Relaxed surfaces of Ga3AsSe2Te (Cm)

Miller indices refer to the conventional cell with roughly a = 13.1 Å, b = 4.0 Å, c = 7.0 Å, beta = 99.2°. A slab's termination, or an adsorbate's site, needn't be the most stable one. Unless it was free, the lattice is the bulk crystal's, which may come from another functional.

A (010) slab (6 As, 18 Ga, 12 Se and 6 Te atoms), relaxed in r2SCAN+rVV10:
42
Lattice="7.0529 0 0 2.0759 12.8954 0 0 0 24.1997" pbc="T T F"
Se 0.54 1.996 6.342
Te 6.649 12.252 6.79
As 1.973 5.487 6.883
Se 4.463 8.766 7.179
Ga 4.011 6.53 7.531
Ga 6.859 0.149 7.555
Ga 2.071 3.199 7.611
Te 5.685 5.222 9.044
Ga 1.039 6.395 8.996
Ga 3.07 9.36 9.021
Ga 5.48 12.721 9.026
Se 7.867 8.731 9.094
As 3.203 11.844 9.17
Se 3.494 2.278 9.306
Se 6.871 2.233 10.886
As 2.092 5.425 11.042
Ga 4.372 6.291 11.111
Se 4.428 8.726 11.072
Te 6.73 11.657 11.091
Ga 2.035 2.958 11.206
Ga 2.095 12.794 11.16
Ga 1.057 6.346 13.04
Ga 3.073 9.405 12.994
Se 3.39 2.279 13.127
Te 5.692 5.21 13.109
Ga 5.41 12.738 13.088
As 3.13 11.873 13.158
Se 7.909 8.681 13.313
Se 4.532 8.726 14.894
As 2.165 5.396 15.03
Se 6.829 2.283 15.105
Ga 2.032 2.912 15.178
Ga 4.442 6.273 15.173
Te 6.723 11.669 15.156
Ga 2.077 12.843 15.203
Ga 7.897 6.596 16.645
Ga 3.109 9.646 16.589
Ga 2.973 0.083 16.668
Se 3.425 2.318 17.02
As 3.011 11.935 17.317
Te 5.611 5.804 17.41
Se 1.578 8.444 17.858

A (001) slab (2 As, 6 Ga, 4 Se and 2 Te atoms), relaxed in r2SCAN+rVV10 with the first 6 atoms held:
14
Lattice="3.9759 0 0 -1.9879 6.5307 0 0 0 26.5309" pbc="T T F"
Se 0 3.674 10.699
Ga 0 6.077 10.974
Te 0 0.403 12.438
Se 1.988 3.166 14.093
Ga 1.988 5.444 14.648
As 0 6.221 15.859
Se 1.994 4.263 7.098
Ga 1.99 6.436 7.885
As 1.99 0.846 8.845
Ga 1.988 3.291 9.249
Ga 1.988 2.125 16.225
Se 0 2.575 17.629
Ga 0 5.019 18.022
Te 1.987 5.612 19.514

A (20-1) slab (3 As, 9 Ga, 6 Se and 3 Te atoms), relaxed in r2SCAN+rVV10 with the first 7 atoms held:
21
Lattice="3.9759 0 0 1.9879 8.8178 0 0 0 28.7062" pbc="T T F"
Se 1.988 4.174 12.287
Ga 3.976 5.592 12.859
Te 3.976 0.801 13.795
Ga 1.988 2.482 14.016
Se 3.976 6.616 14.96
As 1.988 3.347 16.289
Ga 3.976 4.78 16.419
Se 3.976 8.306 7.153
Ga 3.976 0.502 8.114
Te 1.988 4.91 8.085
Ga 3.976 6.26 8.895
Se 3.976 1.881 9.915
As 3.976 7.321 11.091
Ga 1.988 8.748 11.312
Se 3.976 0.123 17.404
Ga 1.988 1.544 17.967
Te 3.976 5.601 18.946
Ga 1.988 7.3 19.236
Se 1.988 2.525 20.088
Ga 1.988 0.417 21.103
As 1.988 7.928 21.59

A (310) slab (4 As, 12 Ga, 8 Se and 4 Te atoms), relaxed in r2SCAN+rVV10 with the first 13 atoms held:
28
Lattice="7.0529 0 0 1.038 8.7829 0 0 0 26.8486" pbc="T T F"
Te 5.678 5.235 10.962
Ga 2.056 2.193 11.068
Se 6.874 1.69 11.534
Ga 4.37 7.377 11.689
As 2.117 6.702 12.313
Se 3.442 3.067 12.968
Ga 1.045 8.757 13.121
Te 5.678 7.935 13.881
Ga 2.056 4.892 13.987
Se 6.874 4.39 14.452
Ga 3.332 1.293 14.608
As 1.079 0.619 15.232
Se 3.442 5.767 15.886
Se 4.466 6.524 7.301
Ga 3.113 7.939 8.569
Se 7.889 7.782 8.652
Ga 3.991 4.946 8.984
As 1.932 3.808 9.187
Se 3.496 0.426 10.075
Ga 1.083 5.927 10.168
Ga 7.073 2.714 16.153
Ga 1.957 7.448 16.618
Te 4.578 1.926 16.834
Ga 3.202 4.049 17.697
Se 7.403 7.442 18.229
As 1.031 3.164 18.33
Ga 6.8 5.162 18.512
Te 4.486 5.235 19.593
